Relaxed structures: F-43m LiZnP(110) on Ima2 Sr2In2O5(100)

3 cells of LiZnP(110) on 2 of Sr2In2O5(100), with [001] along [001]; the film is strained by +2.3% and +0.4% in the plane and −0.5% along its normal. The learned potential PET-MAD placed the film on the substrate, for up to three pairs of terminations. DFT then relaxed up to 6 Å on each side of the interface, with the rest of the substrate held and the rest of the film rigid, and the same atoms of each slab alone.

The interface (24 In, 33 Li, 60 O, 33 P, 24 Sr and 33 Zn atoms), relaxed in r2SCAN+rVV10:
207
Lattice="5.8194 0 0 0 12.1175 0 0 0 60.48" pbc="T T F"
O 2.901 3.75 7.319
O 2.901 9.808 7.319
In 2.843 5.621 7.654
In 2.843 11.68 7.654
O 2.644 0.558 9.337
O 2.644 6.617 9.337
O 5.486 2.569 9.53
O 5.486 8.628 9.53
Sr 3.045 2.961 9.713
Sr 3.045 9.02 9.713
Sr 0.003 0.275 10.009
Sr 0.003 6.334 10.009
O 1.442 4.578 11.34
O 1.442 10.637 11.34
O 4.338 4.659 11.352
O 4.338 10.718 11.352
In 5.775 3.071 11.541
In 5.775 9.13 11.541
In 2.863 0.038 11.684
In 2.863 6.096 11.684
O 1.397 1.531 11.889
O 1.397 7.59 11.889
O 4.327 1.492 11.97
O 4.327 7.551 11.97
Sr 2.935 3.174 13.306
Sr 0.026 5.915 13.306
Sr 2.935 9.232 13.306
Sr 0.026 11.973 13.306
O 5.522 3.508 13.8
O 2.612 5.58 13.8
O 5.522 9.567 13.8
O 2.612 11.639 13.8
In 3.099 0.377 15.571
O 5.189 0.711 15.571
O 2.279 2.318 15.571
In 0.189 2.652 15.571
In 3.099 6.436 15.571
O 5.189 6.77 15.571
O 2.279 8.377 15.571
In 0.189 8.711 15.571
O 5.522 3.508 17.342
O 2.612 5.58 17.342
O 5.522 9.567 17.342
O 2.612 11.639 17.342
Sr 2.935 3.174 17.836
Sr 0.026 5.915 17.836
Sr 2.935 9.232 17.836
Sr 0.026 11.973 17.836
O 4.338 1.479 19.267
O 1.429 1.55 19.267
O 4.338 7.538 19.267
O 1.429 7.609 19.267
In 2.86 0 19.534
In 5.77 3.029 19.534
In 2.86 6.059 19.534
In 5.77 9.088 19.534
O 1.429 4.509 19.801
O 4.338 4.579 19.801
O 1.429 10.568 19.801
O 4.338 10.638 19.801
Sr 0.026 0.144 21.232
Sr 2.935 2.885 21.232
Sr 0.026 6.203 21.232
Sr 2.935 8.944 21.232
O 2.612 0.479 21.726
O 5.522 2.551 21.726
O 2.612 6.537 21.726
O 5.522 8.61 21.726
In 0.189 3.407 23.498
O 2.279 3.741 23.498
O 5.189 5.347 23.498
In 3.099 5.682 23.498
In 0.189 9.465 23.498
O 2.279 9.8 23.498
O 5.189 11.406 23.498
In 3.099 11.74 23.498
O 2.612 0.479 25.269
O 5.522 2.551 25.269
O 2.612 6.537 25.269
O 5.522 8.61 25.269
Sr 0.037 0.218 25.711
Sr 0.046 6.217 25.733
Sr 3.006 2.915 25.762
Sr 2.985 8.92 25.788
O 4.5 10.811 27.05
O 1.503 4.368 27.124
O 4.464 4.637 27.112
In 2.849 12.064 27.329
In 2.843 5.958 27.387
In 5.768 2.99 27.544
O 4.207 7.585 27.623
In 5.731 9.104 27.557
O 1.682 10.331 27.591
O 4.176 1.56 27.713
O 1.273 1.266 27.796
O 1.281 7.419 27.802
Sr 5.668 5.827 29.071
Sr 2.831 8.739 29.32
Sr 5.54 12.014 29.258
Sr 2.7 2.888 29.355
O 3.06 5.554 29.528
O 0.162 3.45 29.64
O 5.197 9.58 29.56
O 3.515 0.619 30.568
Li 5.008 9.15 31.223
Li 5.532 3.675 31.356
In 3.037 5.679 31.514
O 3.706 7.69 31.708
O 3.547 3.556 31.801
In 4.117 1.467 32.25
P 0.824 5.671 32.856
Li 5.084 7.598 32.999
P 0.771 9.705 33
P 0.709 1.683 33.085
Zn 2.287 7.952 33.131
Zn 2.058 3.631 33.253
Zn 1.76 11.737 33.291
Zn 5.155 9.793 34.92
P 3.657 11.829 34.89
Li 2.183 5.77 34.984
Li 2.227 9.753 35.047
Li 2.192 1.696 35.144
Zn 5.13 1.74 35.103
P 3.658 3.706 35.087
Zn 5.083 5.682 35.085
P 3.721 7.739 35.093
P 0.76 5.735 37.033
Zn 2.223 7.758 37.043
P 0.755 9.795 37.036
Zn 2.187 11.795 37.027
Li 5.085 11.787 36.987
P 0.741 1.697 37.082
Zn 2.223 3.738 37.051
Li 5.127 3.717 37.072
Li 5.156 7.782 37.053
Li 2.21 1.704 39.045
Zn 5.12 1.704 39.045
P 3.665 3.723 39.045
Li 2.21 5.743 39.045
Zn 5.12 5.743 39.045
P 3.665 7.762 39.045
Li 2.21 9.782 39.045
Zn 5.12 9.782 39.045
P 3.665 11.802 39.045
P 0.755 1.704 41.046
Zn 2.21 3.723 41.046
Li 5.12 3.723 41.046
P 0.755 5.743 41.046
Zn 2.21 7.762 41.046
Li 5.12 7.762 41.046
P 0.755 9.782 41.046
Zn 2.21 11.802 41.046
Li 5.12 11.802 41.046
Li 2.21 1.704 43.048
Zn 5.12 1.704 43.048
P 3.665 3.723 43.048
Li 2.21 5.743 43.048
Zn 5.12 5.743 43.048
P 3.665 7.762 43.048
Li 2.21 9.782 43.048
Zn 5.12 9.782 43.048
P 3.665 11.802 43.048
P 0.755 1.704 45.049
Zn 2.21 3.723 45.049
Li 5.12 3.723 45.049
P 0.755 5.743 45.049
Zn 2.21 7.762 45.049
Li 5.12 7.762 45.049
P 0.755 9.782 45.049
Zn 2.21 11.802 45.049
Li 5.12 11.802 45.049
Li 2.21 1.704 47.05
Zn 5.12 1.704 47.05
P 3.665 3.723 47.05
Li 2.21 5.743 47.05
Zn 5.12 5.743 47.05
P 3.665 7.762 47.05
Li 2.21 9.782 47.05
Zn 5.12 9.782 47.05
P 3.665 11.802 47.05
P 0.745 1.705 49.024
Zn 2.191 3.724 49.032
Li 5.116 3.725 49.044
P 0.745 5.744 49.024
Zn 2.191 7.763 49.032
Li 5.116 7.765 49.044
P 0.745 9.783 49.024
Zn 2.191 11.802 49.032
Li 5.116 11.804 49.044
Li 2.271 1.708 50.965
Li 2.271 5.747 50.965
Li 2.271 9.786 50.965
Zn 5.16 1.706 51.068
P 3.703 3.727 51.078
Zn 5.16 5.745 51.068
P 3.703 7.766 51.078
Zn 5.16 9.784 51.068
P 3.703 11.805 51.078
Zn 1.863 3.729 52.611
Zn 1.863 7.768 52.611
Zn 1.863 11.807 52.611
P 0.756 1.708 53.034
P 0.756 5.747 53.034
P 0.756 9.786 53.034
Li 5.093 3.729 53.224
Li 5.093 7.769 53.224
Li 5.093 11.808 53.224

The strained slab of F-43m LiZnP(110) alone (33 Li, 33 P and 33 Zn atoms), relaxed in r2SCAN+rVV10:
99
Lattice="5.8194 0 0 0 12.1175 0 0 0 33.6" pbc="T T F"
Li 5.076 3.735 6.583
Li 5.076 7.774 6.583
Li 5.076 11.813 6.583
P 0.756 1.715 6.79
P 0.756 5.754 6.79
P 0.756 9.793 6.79
Zn 1.859 3.734 7.242
Zn 1.859 7.774 7.242
Zn 1.859 11.813 7.242
Zn 5.162 1.714 8.756
P 3.699 3.734 8.767
Zn 5.162 5.754 8.756
P 3.699 7.773 8.767
Zn 5.162 9.793 8.756
P 3.699 11.812 8.767
Li 2.265 1.714 8.863
Li 2.265 5.754 8.863
Li 2.265 9.793 8.863
P 0.753 1.714 10.815
Zn 2.2 3.733 10.814
Li 5.121 3.733 10.792
P 0.753 5.753 10.815
Zn 2.2 7.772 10.814
Li 5.121 7.772 10.792
P 0.753 9.792 10.815
Zn 2.2 11.811 10.814
Li 5.121 11.812 10.792
Li 2.215 1.712 12.797
Zn 5.125 1.712 12.797
P 3.67 3.732 12.797
Li 2.215 5.752 12.797
Zn 5.125 5.752 12.797
P 3.67 7.771 12.797
Li 2.215 9.791 12.797
Zn 5.125 9.791 12.797
P 3.67 11.81 12.797
P 0.76 1.712 14.799
Zn 2.215 3.732 14.799
Li 5.125 3.732 14.799
P 0.76 5.752 14.799
Zn 2.215 7.771 14.799
Li 5.125 7.771 14.799
P 0.76 9.791 14.799
Zn 2.215 11.81 14.799
Li 5.125 11.81 14.799
Li 2.215 1.712 16.8
Zn 5.125 1.712 16.8
P 3.67 3.732 16.8
Li 2.215 5.752 16.8
Zn 5.125 5.752 16.8
P 3.67 7.771 16.8
Li 2.215 9.791 16.8
Zn 5.125 9.791 16.8
P 3.67 11.81 16.8
P 0.76 1.712 18.801
Zn 2.215 3.732 18.801
Li 5.125 3.732 18.801
P 0.76 5.752 18.801
Zn 2.215 7.771 18.801
Li 5.125 7.771 18.801
P 0.76 9.791 18.801
Zn 2.215 11.81 18.801
Li 5.125 11.81 18.801
Li 2.215 1.712 20.802
Zn 5.125 1.712 20.802
P 3.67 3.732 20.802
Li 2.215 5.752 20.802
Zn 5.125 5.752 20.802
P 3.67 7.771 20.802
Li 2.215 9.791 20.802
Zn 5.125 9.791 20.802
P 3.67 11.81 20.802
P 0.751 1.714 22.776
Zn 2.196 3.733 22.785
Li 5.121 3.734 22.796
P 0.751 5.753 22.776
Zn 2.196 7.772 22.785
Li 5.121 7.773 22.796
P 0.751 9.792 22.776
Zn 2.196 11.811 22.785
Li 5.121 11.813 22.796
Li 2.276 1.716 24.717
Li 2.276 5.756 24.717
Li 2.276 9.795 24.717
Zn 5.166 1.715 24.821
P 3.708 3.736 24.831
Zn 5.166 5.754 24.821
P 3.708 7.775 24.831
Zn 5.166 9.793 24.821
P 3.708 11.814 24.831
Zn 1.868 3.738 26.363
Zn 1.868 7.777 26.363
Zn 1.868 11.816 26.363
P 0.761 1.716 26.786
P 0.761 5.756 26.786
P 0.761 9.795 26.786
Li 5.098 3.738 26.977
Li 5.098 7.777 26.977
Li 5.098 11.816 26.977
